Relaxed surfaces of YSc3O6 (P21/m)

Miller indices refer to the conventional cell with roughly a = 8.7 Å, b = 3.2 Å, c = 8.9 Å, beta = 108.1°. A slab's termination, or an adsorbate's site, needn't be the most stable one. Unless it was free, the lattice is the bulk crystal's, which may come from another functional.

A (111) slab (48 O, 24 Sc and 8 Y atoms), relaxed in r2SCAN:
80
Lattice="9.2173 0 0 -1.4554 9.2352 0 0 0 26.1234" pbc="T T F"
Y 7.865 7.889 7.824
O 8.27 0.56 8.092
O 0.839 7.386 8.059
O 4.414 1.108 8.399
O 5.079 4.305 8.505
O 7.829 5.749 8.55
O 5.746 7.373 8.466
Sc 6.355 0.123 8.882
Sc 4.217 6.122 9.004
Sc 3.724 2.878 9.124
Sc 6.992 3.928 9.124
Sc 0.588 5.538 9.099
Sc 1.617 9.007 9.157
O 2.565 4.889 9.463
O 3.388 7.976 9.478
O 2.056 1.686 9.702
O -0.224 3.584 9.669
O 6.643 2.026 9.783
O -0.767 8.406 9.908
Y 9.004 1.299 10.011
Y 6.924 6.828 10.502
O 5.788 8.823 10.82
O 0.06 6.001 10.941
O 4.68 6.127 11.003
O 4.045 3.043 11.126
O 6.773 4.496 11.111
O 1.819 9.105 11.22
Sc 3.733 8.115 11.547
Sc 2.959 4.926 11.583
Sc 6.003 2.476 11.685
Sc -0.418 4.14 11.734
Sc 2.527 1.708 11.784
Sc 0.366 7.834 11.905
O 2.313 6.766 12.2
O 7.973 2.226 12.34
O 1.517 3.603 12.251
O 0.885 0.536 12.439
O 5.524 0.713 12.533
O 7.452 7.168 12.644
Y 6.408 9.211 12.962
Y 5.818 5.448 13.161
O 4.774 7.49 13.479
O 8.157 4.711 13.59
O 3.579 4.887 13.684
O 5.708 3.198 13.783
O 2.946 1.821 13.872
O 0.696 7.893 13.923
Sc 2.642 6.825 14.218
Sc 1.937 3.715 14.339
Sc 4.882 1.283 14.389
Sc 7.678 2.947 14.438
Sc 1.504 0.498 14.541
Sc -0.725 6.544 14.577
O 1.189 5.554 14.903
O 6.908 0.927 15.013
O 0.418 2.381 14.997
O 7.545 8.531 15.121
O 2.948 8.658 15.182
O 6.437 5.836 15.303
Y 5.302 7.831 15.621
Y 4.677 4.124 16.112
O 3.775 6.252 16.215
O 7.038 3.398 16.34
O 2.408 3.737 16.421
O 4.688 1.84 16.454
O -0.38 6.683 16.646
O 1.899 0.534 16.66
Sc 6.689 1.495 17
Sc 0.74 2.545 16.999
Sc 1.391 5.651 16.967
Sc 2.42 9.121 17.024
Sc -1.209 8.537 17.119
Sc 7.326 5.3 17.241
O 8.602 1.119 17.618
O 4.397 8.91 17.574
O 0.049 4.315 17.724
O 6.48 7.285 17.657
O 5.411 4.864 18.031
O 2.17 7.272 18.065
Y 4.361 6.77 18.299

A (013) slab (60 O, 30 Sc and 10 Y atoms), relaxed in r2SCAN:
100
Lattice="8.6502 0 0 -2.7224 12.6911 0 0 0 25.5475" pbc="T T F"
O 1.809 9.906 7.584
O 6.887 5.06 7.76
Sc 2.3 7.937 8.164
Y -0.415 10.101 8.244
Sc 5.595 3.663 8.323
O 4.563 1.929 8.496
O 2.422 3.937 8.512
O -1.045 8.041 8.598
O 6.059 10.502 8.567
O -0.526 12.365 8.575
O 0.435 1.891 8.724
Sc 2.519 1.943 8.698
Sc 5.963 12.519 8.722
O 1.284 6.372 8.842
O 3.947 12.535 8.83
Y 0.098 4.409 8.85
Sc 6.141 6.674 9.087
O 3.9 7.259 9.056
Sc 2.865 10.869 9.143
O 4.944 4.969 9.592
O 6.834 2.97 9.77
O 1.93 8.911 9.83
Sc 2.887 5.345 9.911
Sc 5.607 1.164 10.058
O -1.091 5.752 10.421
Y 0.174 7.694 10.448
O -0.503 10.033 10.549
Sc 6.023 10.025 10.547
O 1.857 12.037 10.476
O 2.466 1.589 10.659
Sc -0.202 12.246 10.693
O -2.322 12.252 10.738
O 5.723 8.005 10.796
O 4.007 10.288 10.809
O 1.107 3.987 10.904
Y 0.02 1.993 11.035
Sc 3.405 8.323 11.122
Sc 5.816 4.255 11.339
O 1.975 6.659 11.539
O 4.916 2.435 11.612
O 3.782 4.765 11.814
O 6.844 0.526 11.888
Sc 2.846 2.991 12.198
Sc 2.882 11.461 12.294
Y 0.003 5.252 12.438
O 7.521 3.274 12.53
O 1.895 9.664 12.537
O -0.444 7.64 12.708
O -0.285 11.866 12.695
Sc 6.082 7.63 12.751
O 6.372 9.842 12.839
Sc -0.155 9.852 12.797
O 6.213 5.617 12.853
O 1.129 1.517 13.018
O 4.033 7.818 13.01
Y 5.925 12.23 13.11
Sc 5.804 1.8 13.349
Sc 3.045 6.021 13.253
O 4.868 0.026 13.734
O 1.807 4.265 13.659
O 3.734 2.356 13.936
O 3.953 10.823 14.009
Sc 2.834 0.536 14.209
Sc 2.523 9.159 14.425
Y -0.02 2.798 14.513
O 7.544 0.804 14.643
O 1.921 7.194 14.738
O -0.401 5.23 14.81
O 0.205 9.478 14.751
O 6.184 3.202 14.889
Sc 6.13 5.236 14.855
O 6.431 7.449 14.998
Sc -0.095 7.457 15.001
O 4.07 5.445 15.072
Y 5.753 9.788 15.099
O -1.631 11.73 15.126
Sc 3.043 3.627 15.49
Sc 3.041 12.137 15.636
O 3.997 8.571 15.717
O 1.816 1.821 15.777
O 0.984 12.513 15.956
Sc 3.063 6.613 16.405
O 2.028 10.223 16.491
Sc -0.213 10.808 16.461
Y 8.552 0.381 16.697
O 1.981 4.947 16.718
O 4.644 11.11 16.706
Sc 6.131 2.848 16.85
O -0.435 2.899 16.823
Sc -0.035 4.963 16.826
O -1.678 9.441 16.95
O 6.228 0.854 17.036
O 6.454 5.117 16.972
O -0.131 6.98 16.981
O 4.087 2.862 17.051
Sc 3.055 1.127 17.225
Y 6.343 7.381 17.304
Sc 3.627 9.545 17.383
O -0.959 12.422 17.788
O 4.119 7.576 17.963

A (31-1) slab (60 O, 30 Sc and 10 Y atoms), relaxed in r2SCAN:
100
Lattice="9.3492 0 0 -3.5786 11.5208 0 0 0 26.9587" pbc="T T F"
O 0.068 0.16 7.947
O 2.623 1.05 7.919
Sc 0.885 2.097 7.945
O 1.1 4.092 8.062
O 1.845 11.407 8.103
O 8.327 2.546 8.631
Y 7.466 0.427 8.778
Sc 4.281 1.474 8.75
Sc -0.807 4.65 8.768
O -0.779 6.666 8.994
O 6.614 4.893 9.493
Sc 1.239 10.144 9.576
Y -2.141 11.239 9.564
O 3.913 3.231 9.756
Sc 2.082 4.229 9.838
Sc 6.665 6.919 9.84
O 1.351 2.048 10.037
O -2.54 9.116 10.041
O 2.204 6.203 10.121
O 6.361 1.827 10.186
O 3.912 0.254 10.346
O 4.749 7.371 10.323
O 2.929 10.433 10.399
O 0.107 4.545 10.621
Sc 0.336 6.738 10.685
O 5.292 11.505 10.674
Sc 5.585 3.719 10.778
Sc 4.677 9.257 10.876
Y 8.599 2.325 10.976
O 0.393 8.838 10.975
O -1.676 6.944 11.616
Sc 3.39 6.436 11.727
Sc 5.787 0.621 11.763
Y 2.703 1.832 11.861
Sc -1.665 9.028 11.933
O 2.513 4.103 12.072
O 5.061 5.224 12.082
O -1.584 11.16 12.16
O 7.552 3.89 12.333
O 3.338 8.439 12.276
O 4.986 2.402 12.474
O 5.764 9.378 12.571
O 7.47 1.076 12.703
O 1.277 6.691 12.694
O 0.638 2.067 12.786
Sc 1.401 8.811 12.849
Sc 5.675 11.45 12.915
Y 0.448 4.387 13.079
Sc 6.768 5.718 13.055
O 1.35 10.899 13.209
O -0.593 9.005 13.749
Sc 6.916 2.666 13.903
Y 3.888 3.997 13.88
Sc 4.431 8.455 14.043
Sc -0.644 11.093 14.11
O 3.698 6.316 14.172
O 3.059 1.692 14.265
O 6.215 7.307 14.256
O 4.342 10.526 14.387
O -0.65 5.982 14.484
O 6.133 4.494 14.626
O -2.581 11.465 14.683
O 2.341 8.744 14.799
O -0.725 3.159 14.876
O 1.822 4.281 14.886
Sc 2.422 10.877 15.026
Y 1.633 6.551 15.097
Sc 0.946 1.948 15.232
Sc -1.451 7.763 15.195
O 6.012 1.439 15.343
Y 5.086 6.059 15.983
O 0.364 11.066 15.984
Sc 5.429 10.647 16.083
Sc -1.249 4.664 16.181
Sc 4 1.646 16.273
O 4.229 3.839 16.338
O 4.814 8.399 16.285
O 8.936 1.013 16.635
O 0.423 8.13 16.612
O -2.172 9.471 16.56
O 2.131 2.181 16.838
O -2.025 6.556 16.772
O 2.984 6.336 16.921
O 3.297 10.788 16.918
Sc 7.02 1.464 17.119
Sc 2.254 4.154 17.121
O 0.423 5.152 17.203
Y 2.898 8.666 17.394
Sc -0.482 9.76 17.383
O 7.07 3.491 17.466
O 5.115 1.718 17.965
Sc 5.143 3.733 18.191
Sc 0.054 6.909 18.208
Y 6.218 7.957 18.181
O 5.358 5.838 18.328
O 3.236 4.292 18.896
O -1.088 8.498 18.856
Sc 3.451 6.286 19.014
O 1.712 7.334 19.039
O 4.268 8.224 19.011

A (212) slab (72 O, 36 Sc and 12 Y atoms), relaxed in r2SCAN with the first 46 atoms held:
120
Lattice="10.7406 0 0 1.5815 10.7381 0 0 0 27.1764" pbc="T T F"
O 4.847 5.736 11.498
Sc 6.597 6.889 11.544
Sc 9.147 4.02 11.641
O 8.53 7.894 11.643
O 10.33 5.905 11.741
Y 10.939 8.249 11.668
O 4.431 0.477 11.942
O 8.276 2.192 11.883
Sc 4.323 10.032 11.929
O 2.028 9.625 11.969
O 6.004 8.651 12.404
Sc 7.693 9.834 12.417
O 9.989 10.242 12.378
O 2.159 6.936 12.464
O 10.846 3.223 12.605
Y 10.237 0.88 12.678
O 1.905 1.234 12.703
Sc 1.288 5.109 12.705
Sc 3.838 2.239 12.802
O 5.588 3.393 12.848
O 2.96 4.126 13.494
Sc 4.71 5.28 13.54
Sc 7.26 2.41 13.637
O 6.643 6.285 13.639
O 8.443 4.296 13.737
Y 9.052 6.639 13.664
O 6.389 0.583 13.878
Sc 2.436 8.423 13.925
O 4.126 9.606 13.938
O 10.881 8.015 13.965
O 4.117 7.042 14.4
Sc 5.806 8.225 14.413
O 8.102 8.633 14.373
O 11.013 5.327 14.459
O 8.959 1.614 14.601
Sc 10.141 3.499 14.701
Y 9.931 10.009 14.674
O 1.6 10.363 14.699
Sc 1.951 0.63 14.798
O 3.701 1.783 14.844
O 1.073 2.517 15.49
Sc 2.823 3.67 15.535
Sc 5.373 0.801 15.632
O 4.756 4.675 15.635
O 6.556 2.686 15.733
Y 7.165 5.03 15.66
O 0.221 0.656 7.807
Y 2.451 0.744 7.801
O 8.203 3.8 7.812
O 1.488 5.459 7.796
O 3.274 9.046 7.827
Sc 2.317 7.225 7.861
O 4.444 2.116 7.97
Sc 6.58 2.594 8.135
O 8.134 1.245 8.43
Sc 9.864 2.222 8.418
O 1.72 2.725 8.502
O 5.808 10.145 8.461
Y 3.385 4.099 8.615
O 3.883 6.454 8.694
O 5.768 4.395 8.85
Sc 5.014 8.388 8.824
Sc 7.687 5.393 8.879
O 9.332 6.624 8.933
Sc 11.046 5.579 9.438
O 6.751 7.351 9.466
Y 1.883 9.963 9.52
Sc 8.577 8.415 9.614
O 1.482 7.51 9.676
O 10.358 9.425 9.818
Sc 4.67 0.837 9.882
O 10.154 3.786 9.86
O 2.312 0.464 10.021
O 6.337 2.059 10.063
Sc 7.998 0.663 10.351
O 10.223 1.144 10.398
O 7.856 10.209 10.406
Y 1.418 2.511 10.632
O 1.987 4.858 10.616
O 4.113 8.487 10.569
O 3.799 2.869 10.739
Sc 3.172 6.685 10.717
Sc 5.716 3.838 10.817
O 7.496 5.025 10.914
Sc 11.283 6.806 15.883
O 6.074 9.722 15.879
O 9.054 6.347 16.02
O 2.229 7.997 15.983
O 2.167 5.446 16.363
Sc 3.866 6.692 16.414
O 6.245 7.006 16.367
O 9.13 3.722 16.503
Y 8.054 8.358 16.625
O 8.669 10.707 16.615
Sc 8.265 1.917 16.694
O 10.432 8.694 16.74
Sc 1.719 9.748 16.887
O 1.838 0.218 16.962
O 9.995 0.93 17.439
Sc 0.971 2.149 17.442
O 2.82 3.151 17.554
Y 5.135 3.505 17.628
Sc 5.125 9.9 17.591
O 4.845 1.174 17.758
O 4.339 8.121 17.846
O 6.969 4.81 17.936
Sc 9.362 5.231 17.898
O 11.161 6.344 18.092
Sc 2.018 4.934 18.262
O 4.147 5.422 18.415
Sc 6.381 0.136 18.547
Y 6.105 6.825 18.541
O 6.806 9.146 18.495
O 11.096 3.726 18.555
O 8.58 7.03 18.594
O 7.744 1.655 18.713
Sc 10.403 8.153 18.699
O 11.988 9.468 18.89
Sc 9.274 0.381 19.239
O 9.455 9.811 19.519

A (31-2) slab (60 O, 30 Sc and 10 Y atoms), relaxed in r2SCAN:
100
Lattice="10.7301 0 0 3.118 10.3964 0 0 0 27.1834" pbc="T T F"
O 9.84 5.06 7.746
O 9.509 2.318 8.244
Sc 8.214 3.936 8.282
Sc 10.214 6.85 8.424
O 6.489 4.993 8.578
O 8.218 10.354 8.842
O 11.018 8.856 9.032
Y 8.517 0.764 9.378
O 7.101 2.538 9.406
Y 10.882 3.565 9.458
O 8.67 7.34 9.518
Sc 3.495 0.727 9.563
O 1.833 2.108 9.737
Sc 5.393 3.694 9.707
O 11.324 6.176 9.867
Sc 7.104 6.164 10.132
Sc 9.159 9.244 10.122
O 3.633 4.575 10.205
O 8.809 4.557 10.195
O 5.436 9.838 10.36
O 5.453 7.147 10.603
Sc 12.11 7.929 10.64
O 4.403 2.06 10.832
O 9.932 2.063 10.942
O 12.792 9.814 10.977
Sc 0.777 0.457 11.088
O 7.107 0.654 11.207
O 6.183 4.633 11.332
Sc 2.691 3.155 11.391
Y 7.874 2.926 11.561
Sc 4.293 5.854 11.615
Y 9.893 5.872 11.669
O 7.866 9.567 11.701
O 11.586 4.245 11.797
O 10.501 8.275 11.798
Sc 6.045 8.528 11.942
O 2.538 6.914 12.127
O 7.839 6.775 12.163
Sc 5.305 1.013 12.386
O 1.595 1.685 12.469
O 4.347 9.5 12.676
Sc 11.391 10.144 12.664
O 3.459 4.326 12.994
O 8.987 4.281 13.036
Sc 10.603 2.662 13.067
O 8.766 1.586 13.34
O 6.2 2.905 13.324
O 5.159 6.942 13.333
Sc 1.716 5.337 13.477
Y 6.927 5.195 13.6
Y 8.866 8.202 13.584
Sc 3.348 8.059 13.706
O 3.909 1.414 13.844
O 6.476 0.094 13.859
O 10.635 6.454 13.851
Sc 2.072 0.338 14.117
O 6.806 9.115 14.147
O 12.335 9.07 14.189
Sc 4.403 3.253 14.519
O 11.447 3.897 14.508
O 11.081 1.315 14.715
Sc 7.37 1.987 14.797
O 7.955 6.621 15.02
O 2.526 6.482 15.056
Sc 9.749 4.868 15.241
O 5.293 5.121 15.386
O 4.207 9.151 15.387
O 7.927 3.829 15.482
Y 5.9 7.524 15.515
Y 4.802 0.074 15.622
Sc 11.501 7.542 15.568
Sc 13.103 10.242 15.792
O 9.611 8.763 15.852
O 5.568 2.346 15.976
Sc 1.168 2.542 16.096
O 2.743 0.937 16.241
O 3.002 3.582 16.206
O 8.273 0.939 16.351
Sc 3.684 5.468 16.543
O 10.34 6.249 16.58
O 10.358 3.558 16.824
O 6.985 8.839 16.989
O 12.161 8.821 16.978
Sc 6.634 4.152 17.061
Sc 8.689 7.232 17.052
O 4.469 7.221 17.316
O 10.843 0.892 17.446
Sc 10.401 9.702 17.477
Sc 9.18 2.273 17.62
O 7.123 6.056 17.665
Y 4.911 9.831 17.725
O 5.574 0.462 17.777
Y 4.159 2.236 17.805
O 4.775 4.54 18.151
O 7.575 3.042 18.341
O 9.304 8.403 18.606
Sc 5.579 6.546 18.759
O 3.167 0.682 18.94
Sc 7.58 9.46 18.902
O 5.954 8.336 19.438

A (310) slab (60 O, 30 Sc and 10 Y atoms), relaxed in r2SCAN:
100
Lattice="8.7905 0 0 2.6789 12.6037 0 0 0 25.5913" pbc="T T F"
O 8.061 11.493 7.727
O 9.12 4.008 8.175
Sc 4.058 0.272 8.291
Sc 0.7 2.082 8.416
O 6.48 6.095 8.398
O 3.327 12.491 8.443
Sc 7.057 4.162 8.53
O 2.786 1.792 8.644
O 7.461 1.939 8.576
Y 3.957 10.335 8.718
O 5.007 3.937 8.826
O 2.424 5.929 8.809
O 8.481 8.236 8.781
Y 9.879 12.241 8.828
Sc 4.451 5.938 8.902
O 4.03 8.164 8.898
O 10.665 10.078 9.013
Sc 7.625 9.946 9.107
Sc 1.685 7.765 9.2
O 5.918 11.534 9.456
O 5.266 0.986 9.709
Sc 1.088 4.701 9.945
Sc 7.328 6.908 10.008
Sc 3.972 2.754 10.061
O 0.738 2.304 10.449
O 7.609 4.441 10.44
O 9.287 6.542 10.463
O 6.483 8.772 10.507
O 8.591 10.928 10.502
Y 1.515 0.189 10.692
O 4.972 6.33 10.82
Y 7.171 2.11 10.879
O 3.908 10.472 10.929
O 2.788 4.113 10.977
Sc 4.404 8.273 10.982
O 10.704 12.535 10.955
O 2.343 8.244 11.084
Sc 10.485 10.218 11.22
Sc 7.371 12.361 11.325
O 3.322 1.38 11.659
O 5.402 3.435 11.804
Sc 4.072 5.063 12.236
Sc 9.749 7.097 12.362
Sc 7.119 9.086 12.45
O 5.924 0.74 12.502
O 9.153 9.126 12.461
O 7.572 6.997 12.602
Y 1.509 2.657 12.719
O 9.501 4.837 12.717
O 6.45 11.096 12.653
O 8.08 2.4 12.875
Y 7.281 4.58 12.873
O 5.019 8.744 12.938
O 1.218 0.24 12.989
O 2.866 6.496 13.089
O 2.316 10.714 13.13
Sc 4.35 10.754 13.142
Sc 7.832 0.139 13.229
Sc 4.718 2.173 13.355
O 3.389 3.801 13.787
O 5.469 5.856 13.932
Sc 4.098 7.479 14.267
Sc 9.775 9.621 14.371
O 9.127 11.596 14.507
O 6.002 3.123 14.614
O 9.556 7.305 14.636
Sc 7.066 11.567 14.609
Y 1.62 5.127 14.712
O 7.561 9.368 14.662
O 3.818 0.906 14.772
Y 7.276 7.047 14.9
O 8.294 0.694 15.128
O 8.052 4.933 15.142
O 2.878 8.912 15.089
O 4.986 11.068 15.084
O 1.182 2.795 15.151
Sc 4.819 4.482 15.53
Sc 1.463 0.328 15.583
Sc 7.702 2.535 15.646
O 3.524 6.251 15.883
O 5.551 8.306 16.135
Sc 9.785 12.074 16.391
Sc 3.844 9.894 16.485
O 9.595 9.762 16.578
Sc 4.34 1.298 16.689
O 7.439 11.676 16.694
O 6.366 1.307 16.782
O 3.784 3.299 16.766
Y 10.381 7.599 16.763
O 2.988 11.604 16.81
O 6.004 5.445 16.948
Y 7.512 9.505 16.874
O 1.33 5.298 17.015
Sc 1.733 3.074 17.061
O 8.142 7.349 17.148
O 2.31 1.141 17.193
Sc 8.09 5.155 17.175
Sc 4.733 6.964 17.3
O 8.461 3.228 17.416
O 3.409 8.347 17.864

A (012) slab (60 O, 30 Sc and 10 Y atoms), relaxed in r2SCAN:
100
Lattice="8.6502 0 0 -2.7224 10.507 0 0 0 29.0223" pbc="T T F"
O 3.999 10.376 7.849
Sc 2.882 8.882 8.607
O 1.008 1.27 8.81
O -0.418 9.31 8.761
Sc 5.802 1.372 9.021
Y 5.97 9.866 9.001
O 1.854 7.243 9.113
O 3.89 2.162 9.272
Sc -0.188 7.428 9.326
O 6.415 7.212 9.367
O -0.346 5.069 9.699
O 2.075 10.286 9.659
Sc 6.171 5.238 9.759
Sc 2.722 0.549 9.864
Y -0.008 2.799 9.923
O 6.35 3.17 9.928
O 4.144 5.315 9.912
O 4.121 8.509 10.147
O 7.398 0.806 10.362
Sc 3.277 3.616 10.516
Sc 2.934 6.771 10.788
O -1.675 9.769 11.135
O 1.845 2.104 11.232
O -0.257 7.391 11.325
Sc 3.045 10.055 11.5
O 1.969 5.105 11.593
Y 5.941 7.82 11.596
Sc -0.082 5.427 11.792
O 6.432 5.354 11.797
O 3.713 0.209 11.861
O 2.184 8.328 12.097
O -0.424 3.155 12.166
Sc 6.156 3.182 12.168
O 4.104 3.397 12.326
Y -0.059 0.78 12.361
Sc 0.084 9.039 12.548
O 6.155 1.23 12.679
O 4.178 6.551 12.733
O 4.737 9.36 12.848
Sc 3.004 1.708 13.015
Sc 2.948 4.949 13.457
O -1.604 7.815 13.64
O 1.756 0.097 13.779
O -0.224 5.432 13.833
Sc 3.107 8.119 13.917
Y 5.986 5.858 14.129
O 1.937 3.243 14.161
Sc -0.127 3.46 14.317
O 6.405 3.468 14.298
O 1.014 8.794 14.388
O 2.191 6.433 14.634
Sc 6.055 1.26 14.706
O 8.173 1.252 14.724
O 3.99 1.477 14.861
Y 5.87 9.369 14.893
Sc 0.099 7.109 15.105
O 4.172 4.624 15.243
O 3.43 9.795 15.19
O 4.81 7.412 15.383
Sc 0.258 10.278 15.566
Sc 2.924 3.012 16.007
O 7.119 5.867 16.175
O -0.227 3.49 16.343
O -0.973 8.676 16.29
Sc 3.122 6.188 16.474
O 1.824 1.323 16.696
Y 5.986 3.94 16.661
Sc -0.228 1.538 16.855
O 6.352 1.565 16.856
O 1.021 6.899 16.926
O 2.215 4.511 17.162
Sc 3.287 9.801 17.23
O 5.424 9.873 17.225
Y 5.914 7.407 17.426
O 1.237 10.122 17.429
Sc 0.161 5.173 17.522
O 3.462 7.836 17.697
O 4.083 2.616 17.791
O 4.88 5.458 17.887
Sc 0.272 8.456 18.235
Sc 2.651 1.105 18.506
O 7.18 3.914 18.66
O -0.916 6.719 18.875
O 8.228 1.551 19.095
Y 5.936 1.921 19.099
O -0.938 9.912 19.111
Sc 3.205 4.171 19.158
Sc 5.685 9.989 19.264
O 3.552 10.158 19.324
O 1.13 4.941 19.363
Sc 3.393 7.799 19.696
O 5.441 8.015 19.655
O 2.037 2.558 19.751
O 1.352 7.984 19.909
Sc 0.126 3.348 20.002
Y 5.886 5.362 20.021
O 4.92 3.45 20.213
O 3.623 5.917 20.262
Sc 0.324 6.345 20.415
O -0.794 4.852 21.174

A (21-2) slab (60 O, 30 Sc and 10 Y atoms), relaxed in r2SCAN:
100
Lattice="10.247 0 0 -5.0041 9.5037 0 0 0 29.1413" pbc="T T F"
O 0.121 8.213 7.847
O 0.273 5.036 8.379
O -0.518 2.384 8.713
Sc 1.07 6.81 8.823
Sc -1.014 9.396 8.8
Sc -1.4 4.189 9.088
O 2.796 1.655 9.442
Y 1.321 3.303 9.66
O 2.62 8.425 9.692
O -2.85 5.505 9.774
O -2.325 8.293 9.775
Y 8.708 0.944 9.955
O 5.231 0.725 10.136
O 2.434 5.622 10.09
O 7.688 2.935 10.408
O 0.18 7.229 10.62
Sc 3.69 7.03 10.797
O -0.356 4.487 10.883
Sc -1.742 6.658 11.01
Sc -3.476 9.348 10.97
Sc 3.942 1.927 11.107
Sc 6.428 4.38 11.121
O 0.392 1.76 11.233
O 4.849 8.709 11.241
Sc 1.215 8.883 11.238
O 2.599 3.492 11.831
O 4.935 5.684 11.937
O 7.716 0.915 12.06
Y 1.198 5.513 12.072
O 2.847 0.74 12.225
O 5.328 2.931 12.309
Y -1.256 2.971 12.324
O -2.93 7.786 12.274
O 2.509 7.588 12.385
O -2.605 5.088 12.544
O 0.302 9.375 13.014
Sc 3.934 9.147 13.141
Sc 1.563 2.013 13.223
Sc 3.962 4.207 13.295
O -0.367 6.748 13.256
Sc 6.219 6.497 13.412
Sc 6.31 1.529 13.594
O 0.378 3.954 13.579
Sc -1.56 8.615 13.632
O -0.325 1.29 13.81
O 2.615 5.637 14.207
O 7.726 3.075 14.381
O 4.911 7.778 14.409
O 2.886 2.917 14.487
Y 1.309 7.623 14.503
Y -1.309 5.173 14.638
O 2.118 0.375 14.655
O 5.336 5.017 14.732
O 7.525 0.217 14.76
O -2.615 7.159 14.934
O 5.329 2.002 15.331
Sc 8.941 1.763 15.547
Sc 1.56 4.18 15.509
O -0.378 8.841 15.562
Sc 4.028 6.298 15.73
Sc -3.962 8.589 15.846
Sc 3.441 1.279 15.918
O 0.367 6.047 15.885
Sc 6.313 3.648 16
O -0.302 3.42 16.128
O 2.605 7.707 16.597
Y 6.26 0.32 16.817
O 9.923 0.361 16.832
O -2.509 5.207 16.756
O 2.157 2.552 16.916
O 2.93 5.009 16.868
O 7.535 2.377 17.081
Y -1.198 7.283 17.069
O 5.312 7.111 17.204
O -2.599 9.304 17.311
O 4.612 1.532 17.908
Sc -1.215 3.912 17.904
O 5.398 4.087 17.9
Sc 1.062 1.364 18.035
Sc 3.819 8.415 18.02
Sc 1.742 6.137 18.132
Sc 3.476 3.448 18.171
Sc 6.557 5.766 18.344
O 0.356 8.309 18.258
O -0.18 5.567 18.521
O 7.563 0.356 18.734
O -0.227 2.567 19.005
O -2.434 7.174 19.051
Y 6.543 2.347 19.186
O 7.627 4.37 19.449
O 2.325 4.502 19.366
O 2.85 7.29 19.368
Y -1.321 9.493 19.481
O 2.208 1.637 19.699
Sc 1.4 8.607 20.054
Sc 1.014 3.399 20.342
Sc -1.07 5.986 20.318
O 5.522 0.908 20.428
O -0.273 7.759 20.762
O -0.121 4.583 21.295
